Relaxed structures: amorphous As29Si12Se59

A learned potential made each cell by melting and quenching, and DFT then relaxed it at 0 K.

A cell of the glass, with its volume free (As28Se58Si12), relaxed in r2SCAN+rVV10:
98
Lattice="14.3982 0 0 0 14.3982 0 0 0 14.3982" pbc="T T T"
Se 5.765 3.641 0.251
Se 11.315 10.614 0.551
As 1.606 7.381 0.852
Se 2.783 12.884 0.895
Se 4.705 9.542 1.043
As 9.587 13.747 1.132
As 7.123 0.125 1.186
Se 10.764 1.438 1.2
Si 0.622 13.281 1.514
Se 13.883 7.996 1.726
Se 0.624 4.399 1.85
As 13.028 5.733 1.986
As 11.976 12.341 2.048
Se 6.136 12.574 2.172
As 7.029 3.213 2.301
Se 0.301 0.921 2.557
As 3.186 8.454 2.555
As 4.128 13.819 2.682
Se 14.234 11.57 2.772
Se 4.127 6.211 2.899
Se 7.895 5.339 2.968
Se 4.925 2.974 3.426
Se 10.416 7.635 3.362
Se 6.8 8.704 3.462
As 11.064 1.638 3.602
Se 8.855 11.124 3.812
Si 6.167 6.546 3.868
Se 9.645 14.203 4.174
As 13.156 0.34 4.313
Se 13.142 5.479 4.389
Si 8.852 8.941 4.437
As 10.991 12.069 4.359
Se 3.271 12.493 4.546
Se 12.816 9.396 5.048
As 11.745 7.209 5.321
Se 6.333 0.078 5.486
As 5.582 2.386 5.689
Se 14.187 2.034 5.764
Si 4.183 13.946 6.036
Se 3.29 1.673 6.095
Se 6.099 6.086 6.115
As 8.512 6.145 6.302
Se 8.866 2.312 6.73
Se 8.913 8.548 6.678
Se 1.493 9.862 6.874
Si 13.643 9.933 7.114
As 10.452 0.5 7.206
Se 9.411 12.659 7.27
Se 11.885 4.494 7.606
Se 13.197 12.115 7.626
As 12.911 2.31 7.803
Se 3.984 12.974 8.083
Si 9.86 3.683 8.29
Se 8.539 5.523 8.626
Se 12.914 8.456 8.68
As 11.092 11.764 8.793
As 0.644 3.067 9.01
Se 3.491 8.198 9.003
As 3.687 0.721 9.17
As 2.021 10.132 9.207
Se 5.976 1.559 9.311
As 9.522 0.429 9.472
Se 11.499 13.676 10.224
Se 10.137 2.631 10.301
Se 0.191 5.085 10.252
Se 6.99 8.415 10.257
As 0.054 9.014 10.455
Se 0.239 1.338 10.606
Se 7.795 12.034 10.572
Si 4.782 8.577 10.836
Se 3.279 3.519 11.009
Se 6.719 4.546 11.286
Se 13.525 11.131 11.255
As 12.491 4.741 11.388
Se 10.252 9.415 11.397
As 5.463 2.483 11.503
Se 3.454 14.208 11.455
Si 8.055 9.983 11.557
Si 2.183 1.666 11.805
Se 4.293 10.581 11.819
As 10.11 7.058 11.932
Se 12.469 6.917 12.426
Se 4.277 7.072 12.505
Si 7.993 12.63 12.769
Se 10.035 13.554 13.16
Se 12.964 3.365 13.335
Se 6.449 14.203 13.31
Si 3.749 9.083 13.448
Si 7.265 4.892 13.482
Se 1.526 9.205 13.68
Se 7.594 10.559 13.736
As 13.504 10.945 13.748
As 0.791 4.083 13.824
Se 13.935 13.337 13.865
Se 9.473 4.498 13.997
Se 7.203 7.112 13.999
Se 1.856 1.893 14.061
As 9.591 6.902 14.349

A cell of the glass, with its volume free (As30Se60Si12), relaxed in r2SCAN+rVV10:
102
Lattice="14.4499 0 0 0 14.4499 0 0 0 14.4499" pbc="T T T"
As 8.004 7.398 0.049
Se 13.25 9.714 0.181
Si 0.322 11.38 0.363
Se 10.355 7.422 0.573
Se 2.487 10.781 0.786
Se 3.516 6.96 0.997
Se 8.825 4.075 1.148
Se 10.205 12.105 1.319
Se 6.169 12.354 1.403
Se 0.063 2.137 1.541
Si 8.26 13.262 1.591
Se 3.912 0.871 1.734
Si 12.536 3.243 1.73
Si 6.857 10.229 1.832
Se 10.658 1.861 2.124
Se 5.52 4.157 2.399
Se 14.313 12.394 2.354
As 5.928 1.815 2.659
Se 4.992 9.323 2.76
Se 1.77 5.207 3.127
As 1.781 11.034 3.082
Se 0.911 8.78 3.195
Se 8.601 9.847 3.275
As 6.183 7.295 3.43
As 12.125 0.259 3.495
As 0.503 3.203 3.703
Se 12.781 4.307 3.717
As 10.579 12.781 3.669
Se 8.451 13.939 3.746
Si 3.858 4.615 3.91
Se 4.533 13.796 4.593
Se 12.152 9.654 4.881
As 5.434 1.51 5.068
Se 4.581 6.488 5.053
Se 9.262 7.074 5.098
As 7.446 8.679 5.053
Se 3.424 2.87 5.318
As 0.016 9.097 5.391
Se 10.898 0.774 5.541
Se 14.068 6.768 6.028
Se 13.656 12.657 6.003
Se 9.32 3.897 6.186
Se 2.997 11.2 6.502
As 1.155 14 6.612
Se 6.617 11.861 6.809
As 8.23 5.915 6.938
As 11.5 8.521 6.934
As 4.528 13.048 6.884
Si 12.533 14.437 6.92
Se 14.204 1.509 7.026
Se 8.43 0.554 7.664
Se 9.905 10.19 7.735
As 5.874 3.575 7.753
As 2.675 5.477 7.821
Si 9.12 2.688 8.134
Si 0.077 7.425 8.185
Se 2.33 7.866 8.19
Se 4.707 1.518 8.377
Se 13.285 9.284 8.57
Se 9.675 6.578 8.793
As 2.324 11.216 8.804
Se 11.281 2.875 8.914
Se 11.691 13.578 8.873
Se 4.783 5.329 8.979
Si 6.427 11.152 8.98
Se 1.361 13.436 8.954
Se 6.66 8.864 9.111
Si 8.968 8.712 9.219
Se 7.559 3.652 9.512
Se 1.487 2.559 9.649
Se 13.905 5.754 9.612
As 7.447 0.069 9.878
Se 4.453 11.753 10.007
As 1.688 4.932 10.055
Si 11.257 0.966 10.181
Se 8.012 12.164 10.281
As 3.733 2.263 10.448
Se 9.244 0.963 11.274
Se 9.666 8.915 11.383
As 13.342 11.66 11.43
As 3.112 0.11 11.479
As 2.351 7.343 11.843
Se 12.775 1.231 11.863
As 8.204 7.02 12.01
Se 1.485 9.607 12.045
Se 9.75 5.221 12.11
As 13.557 9.291 12.291
Se 11.149 12.313 12.353
Se 5.19 14.2 12.657
Se 4.63 5.138 12.818
Se 0.394 12.728 12.954
Se 2.297 1.624 13.231
Se 0.965 5.986 13.238
As 4.436 7.493 13.291
As 11.982 14.137 13.642
As 4.56 1.688 14.025
As 10.122 1.398 14.062
Se 7.531 9.735 14.169
Se 12.387 4.394 14.262
Se 8.001 0.341 14.395
As 2.805 4.889 14.43
Si 10.23 5.229 14.375

A cell of the glass, with its volume free (As28Se58Si12), relaxed in r2SCAN+rVV10:
98
Lattice="14.257 0 0 0 14.257 0 0 0 14.257" pbc="T T T"
As 9.297 5.485 0.341
Se 3.86 6.046 0.279
Se 1.566 2.082 0.41
As 4.059 8.371 0.807
As 10.86 9.766 0.84
Se 12.37 2.875 0.922
Si 6.043 5.97 1.043
Se 9.049 2.986 1.118
As 12.345 5.206 1.645
Se 0.495 5.632 1.618
Se 6.239 8.165 1.729
Si 6.68 14.028 1.715
Se 5.19 1.5 1.778
As 0.465 8.052 1.837
As 0.275 0.931 2.094
Se 5.559 12.051 2.105
Se 9.091 10.596 2.24
Se 2.025 13.645 2.704
Se 2.738 8.068 2.944
Se 12.73 11.351 2.885
Se 10.466 14.045 2.908
Se 6.24 4.826 3.009
Si 8.282 3.734 3.054
Si 3.672 0.816 3.356
Si 8.27 0.066 3.47
As 10.529 11.784 3.802
As 0.54 2.635 3.915
Se 2.912 2.911 3.881
As 11.792 4.398 3.997
Se 9.575 5.382 4.035
Se 11.555 8.102 4.056
As 2.804 10.266 4.338
Si 5.666 12.323 4.345
As 13.302 9.688 4.526
Se 7.98 2.045 4.593
As 12.927 6.356 5.018
Se 5.101 10.205 5.078
Se 7.814 12.689 5.076
Se 4.489 14.05 5.259
Se 13.981 13.453 5.781
As 0.465 1.481 6.13
Se 4.543 6.084 6.214
Se 1.822 9.231 6.22
Se 12.457 2.082 6.729
Se 12.642 10.576 6.711
Se 7.208 4.315 6.77
Se 7.784 7.901 6.99
Se 1.089 5.007 7.138
Se 11.894 6.058 7.179
As 12.106 14.005 7.222
As 10.738 9.224 7.376
Se 3.955 2.619 7.589
Si 3.324 4.809 7.602
As 9.41 3.821 7.696
As 3.677 8.99 7.777
As 6.347 6.202 7.914
Se 9.157 1.438 8.001
Se 9.319 11.038 8.07
Se 4.042 11.235 8.422
As 13.361 7.481 8.517
As 7.342 9.726 8.564
Si 1.131 4.87 9.438
Se 13.348 13.738 9.363
Si 3.128 2.097 9.64
As 2.023 8.337 9.577
Se 11.603 8.706 9.589
Se 2.858 14.097 9.644
Se 3.336 5.538 9.801
Se 9.013 4.842 9.863
Se 0.957 10.471 9.987
Se 1.004 2.732 10.161
As 8.504 1.344 10.31
Se 11.902 2.829 10.386
Se 13.68 5.971 10.41
Se 7.971 8.469 10.543
Se 6.278 13.106 10.637
As 3.174 11.08 10.698
Si 12.063 0.608 10.864
Se 9.988 13.896 11.098
Si 4.459 0.104 11.239
Se 3.796 8.786 11.175
Se 4.665 2.383 11.303
As 9.764 3.194 11.421
As 8.39 10.286 12.064
As 13.276 10.932 12.679
Se 13.307 0.39 12.811
Se 10.822 5.541 12.914
Si 6.105 12.697 12.871
Se 13.071 8.513 13.062
Se 6.215 10.465 13.2
As 13.913 2.714 13.324
Se 4.018 13.516 13.312
Se 7.158 5.423 13.419
Se 9.532 8.636 13.384
As 1.144 8.602 13.734
Se 11.392 11.804 13.918
Se 7.747 13.899 13.959
Se 1.055 10.978 14.098

A cell of the glass, with its volume free (As30Se60Si12), relaxed in r2SCAN+rVV10:
102
Lattice="14.4619 0 0 0 14.4619 0 0 0 14.4619" pbc="T T T"
Se 10.762 4.745 0.159
Se 10.417 7.032 0.33
Si 5.62 10.694 0.299
As 8.068 7.583 0.607
Se 1.256 8.118 0.644
Se 7.296 4.535 0.675
Se 1.812 0.589 0.995
Se 12.671 1.021 1.023
Si 10.681 14.376 1.172
As 9.007 9.794 1.384
As 2.496 2.82 1.584
Se 8.899 1.225 1.704
Se 4.857 2.164 1.673
Se 3.945 5.832 1.804
Si 5.569 4.277 2.128
Se 13.877 5.517 2.272
Se 5.259 9.731 2.321
Se 2.088 11.714 2.483
Si 0.286 7.621 2.687
Se 10.555 12.814 2.846
Se 7.668 7.194 2.98
Se 13.365 9.416 3.019
As 2.654 13.974 3.001
Se 6.676 13.021 3.11
As 7.445 9.587 3.329
Si 8.695 14.062 3.302
Se 9.877 4.526 3.437
As 0.501 13.008 3.67
Se 6.122 4.616 4.314
Se 1.762 7.401 4.373
Se 13.725 4.737 4.5
Se 10.614 7.909 4.711
Se 11.616 1.714 4.773
Si 11.56 3.985 4.824
As 3.251 2.283 4.907
As 5.762 2.391 5.148
As 9.261 5.98 5.302
As 1.345 9.619 5.346
As 13.905 1.389 5.443
As 13.317 9.811 5.424
As 6.413 13.68 5.441
Se 8.64 0.175 5.51
Se 2.584 4.325 6.008
Se 0.853 12.568 6.05
As 13.08 13.559 6.058
Se 5.187 7.626 6.191
As 12.453 7.604 6.216
As 6.769 11.412 6.429
Se 4.336 11.358 6.51
Se 10.253 11.462 6.533
Se 10.765 4.776 6.822
Se 2.837 0.941 6.894
Se 5.916 3.239 7.394
Si 4.139 9.277 7.391
As 9.388 9.459 7.488
Se 13.96 2.577 7.55
Si 1.785 2.848 7.569
Se 1.875 9.063 7.656
As 6.851 1.205 8.258
Se 12.479 13.942 8.325
As 5.558 6.688 8.414
As 11.481 8.428 8.423
Si 11.464 11.902 8.413
Se 7.977 6.645 8.594
Se 13.054 10.262 8.577
Se 7.242 12.279 8.596
Se 9.138 1.841 8.786
As 1.968 5.881 8.891
Se 14.019 6.283 9.163
Se 5.121 8.872 9.408
As 8.47 10.444 9.633
Se 2.202 3.573 9.681
Se 1.048 12.603 9.84
As 3.288 13.617 9.897
As 8.046 4.952 10.386
Se 10.282 11.848 10.364
Se 5.914 1.435 10.474
Se 4.639 11.825 10.757
As 9.507 0.933 10.967
Se 2.454 6.891 11.014
Se 10.123 5.953 11.051
Si 0.181 7.065 11.205
Se 7.367 14.335 11.427
Se 13.453 0.951 11.713
Si 0.654 13.81 11.721
Se 6.437 6.103 11.849
Se 14.128 9.177 11.879
Se 2.715 0.3 11.967
As 10.991 4.066 12.271
Se 8.994 2.74 12.513
As 3.312 11.36 12.708
Se 13.672 5.877 12.874
As 5.771 4.248 13.235
Se 4.578 9.348 13.236
Se 14.352 12.566 13.501
Se 10.66 13.372 13.579
Si 12.789 14.234 13.557
Se 2.259 3.569 13.773
As 3.658 5.544 13.911
As 13.571 8.059 13.963
Se 7.807 11.269 14.419
Se 4.54 12.653 14.357

A cell of the glass, with its volume free (As28Se58Si12), relaxed in r2SCAN+rVV10:
98
Lattice="14.2633 0 0 0 14.2633 0 0 0 14.2633" pbc="T T T"
Se 0.121 3.638 0.015
As 11.975 3.484 0.091
Si 6.265 3.268 0.345
Se 4.092 2.526 0.364
As 11.519 11.634 0.831
Si 7.851 7.53 1.039
Se 5.604 7.849 0.984
Se 2.494 11.622 1.748
Si 0.513 12.783 1.743
Se 0.781 0.764 1.919
Se 8.441 5.512 2.021
Se 9.094 9.102 2.155
Se 7.061 12.17 2.209
Se 6.454 4.276 2.369
Se 11.647 5.784 2.511
As 12.1 3.391 2.572
As 11.645 13.413 2.552
Se 9.861 2.56 2.965
Se 7.278 0.038 3.134
Se 0.996 6.808 3.135
Se 13.498 12.184 3.522
Se 4.526 9.684 3.878
Si 13.138 6.607 3.995
Si 3.024 11.387 3.959
Se 2.113 3.418 4.133
As 7.755 8.816 4.135
Se 10.232 12.177 4.068
As 6.508 11 4.236
Se 12.238 8.653 4.504
Si 1.372 5.41 4.909
Se 4.055 13.22 4.893
As 10.484 1.442 4.989
As 8.816 13.829 5.002
Se 1.276 10.539 5.152
As 4.863 6.241 5.303
Se 13.535 5.292 5.806
Se 9.379 6.149 5.783
Se 9.058 9.758 5.946
Se 5.74 4.134 5.991
Si 10.604 8.063 5.996
Se 0.922 0.357 6.199
As 2.54 2.192 6.24
Se 2.731 6.312 6.522
As 4.986 11.879 6.746
Se 9.273 2.587 6.765
Se 5.869 7.699 6.967
As 2.553 9.757 7.029
Se 12.231 11.651 7.098
As 11.312 3.45 7.738
As 8.104 7.067 7.729
Se 6.277 13.554 7.825
Se 1.226 3.316 7.973
Si 0.101 1.337 8.074
Se 11.363 8.024 8.147
Se 12.079 1.202 8.193
Se 0.647 9.242 8.306
Se 3.097 11.833 8.276
As 5.438 4.559 8.355
Se 5.563 2.166 8.571
As 14.093 11.501 8.642
As 10.92 10.366 8.669
As 7.934 12.013 8.808
Se 7.717 5.044 9
Se 13.841 6.558 9.395
Se 6.74 10.049 9.474
Se 0.423 0.225 10.075
As 10.695 3.47 10.215
As 2.738 13.958 10.196
Se 1.677 5.883 10.302
Se 8.831 0.775 10.506
As 3.599 9.053 10.488
As 12.609 10.64 10.482
As 5.274 1.659 10.896
As 4.95 11.161 10.884
Se 11.52 12.767 10.875
Se 12.991 3.368 11
Se 10.497 5.795 10.977
Se 3.467 3.342 11.065
As 7.735 12.995 11.084
Si 12.745 5.632 11.175
Se 5.223 7.504 11.327
As 7.584 2.566 11.603
As 9.673 11.607 11.907
Se 2.66 12.769 12.098
Si 1.426 6.961 12.3
Se 1.927 9.199 12.257
Se 6.197 4.888 13.005
Se 13.498 6.762 13.027
Si 3.995 4.223 13.084
Se 8.388 7.961 13.113
Si 6.166 8.57 13.135
Se 5.687 10.774 13.16
Se 12.027 1.108 13.923
As 0.168 1.227 13.882
Se 7.799 1.74 13.9
Se 2.715 5.922 13.913
Se 13.673 12.332 14.018
Se 9.715 12.776 14.004

A cell of the glass, with its volume free (As30Se60Si12), relaxed in r2SCAN+rVV10:
102
Lattice="14.4928 0 0 0 14.4928 0 0 0 14.4928" pbc="T T T"
As 8.87 11.982 0.039
Se 6.243 8.352 0.062
As 2.375 8.837 0.076
Si 5.517 10.5 0.069
As 2.498 4.338 0.232
As 13.46 5.877 0.272
Se 1.519 2.149 0.43
As 10.831 8.2 0.505
Se 10.951 0.847 0.82
As 9.909 2.983 0.905
Se 3.549 10.654 1.167
Se 13.106 7.973 1.33
Se 6.87 11.764 1.382
Se 12.077 4.406 1.701
Se 1.641 7.499 1.864
Se 6.951 2.456 2.037
Se 8.428 5.903 2.089
Se 10.031 9.623 2.225
As 11.872 11.17 2.219
Se 4.929 5.972 2.321
Se 2.489 13.769 2.462
Si 1.938 1.524 2.608
As 2.725 5 2.657
As 13.611 14.215 2.673
As 11.26 0.369 3.201
As 10.575 5.692 3.216
Se 10.292 12.689 3.248
Si 7.775 4.124 3.403
Se 3.504 2.775 3.586
Se 7.691 0.878 3.667
Se 14.431 1.726 3.706
Se 9.869 3.583 4.202
Si 5.398 6.319 4.519
Se 6.808 8.127 4.546
Si 1.772 13 4.519
Se 13.999 12.769 4.579
Se 5.793 12.622 4.685
As 5.489 0.501 4.752
Se 2.57 10.941 5.061
Se 6.502 4.444 5.29
Se 3.413 6.684 5.558
Se 13.962 4.021 5.966
Se 2.715 14.249 6.2
Se 8.35 10.463 6.313
Se 8.993 13.95 6.268
As 4.119 12.241 6.409
Se 13.42 7.774 6.592
As 10.98 7.949 6.706
Si 7.035 8.647 6.769
As 8.224 1.6 6.993
Se 11.661 11.8 7.036
Se 5.887 1.004 7.12
Se 10.8 5.607 7.228
As 11.176 14.127 7.243
Si 13.067 5.636 7.303
Se 2.603 3.568 7.629
As 4.249 6.991 7.806
Se 5.108 9.282 7.803
Se 7.78 6.779 7.851
Si 0.353 3.366 7.976
Si 9.81 10.893 8.041
Se 14.301 1.191 8.543
Se 2.084 7.643 8.647
Se 10.638 8.967 8.92
Se 8.993 1.523 9.329
Se 13.878 4.933 9.328
As 3.159 2.113 9.453
As 0.217 10.61 9.647
As 10.386 14.111 9.638
Se 8.899 12.182 9.657
Se 5.114 3.375 9.933
Se 13.771 8.465 10.127
As 8.005 7.544 10.215
Se 9.566 5.688 10.562
As 2.85 6.353 10.562
Se 12.888 11.999 10.603
Se 5.705 14.29 10.652
Si 0.405 1.144 10.789
Se 1.595 3.031 11.168
Se 6.258 6.308 11.282
Se 1.648 13.748 11.25
As 4.522 7.993 11.436
Se 1.796 10.319 11.486
As 6.185 1.993 11.581
Si 14.1 13.181 12.123
Se 13.156 0.801 12.232
Se 1.275 6.572 12.365
As 0.199 8.745 12.366
Se 5.583 11.226 12.371
Se 12.163 6.036 12.691
Si 6.147 13.415 12.71
Se 8.918 10.199 12.902
As 4.159 1.721 12.999
Se 9.795 3.176 13.021
As 9.763 5.623 12.971
Se 8.383 13.801 13.024
As 11.278 9.803 13.165
As 4.209 7.311 13.812
Se 4.78 3.742 14.107
Se 14.237 12.018 14.09
As 11.797 11.958 14.308
Se 5.041 14.443 14.421
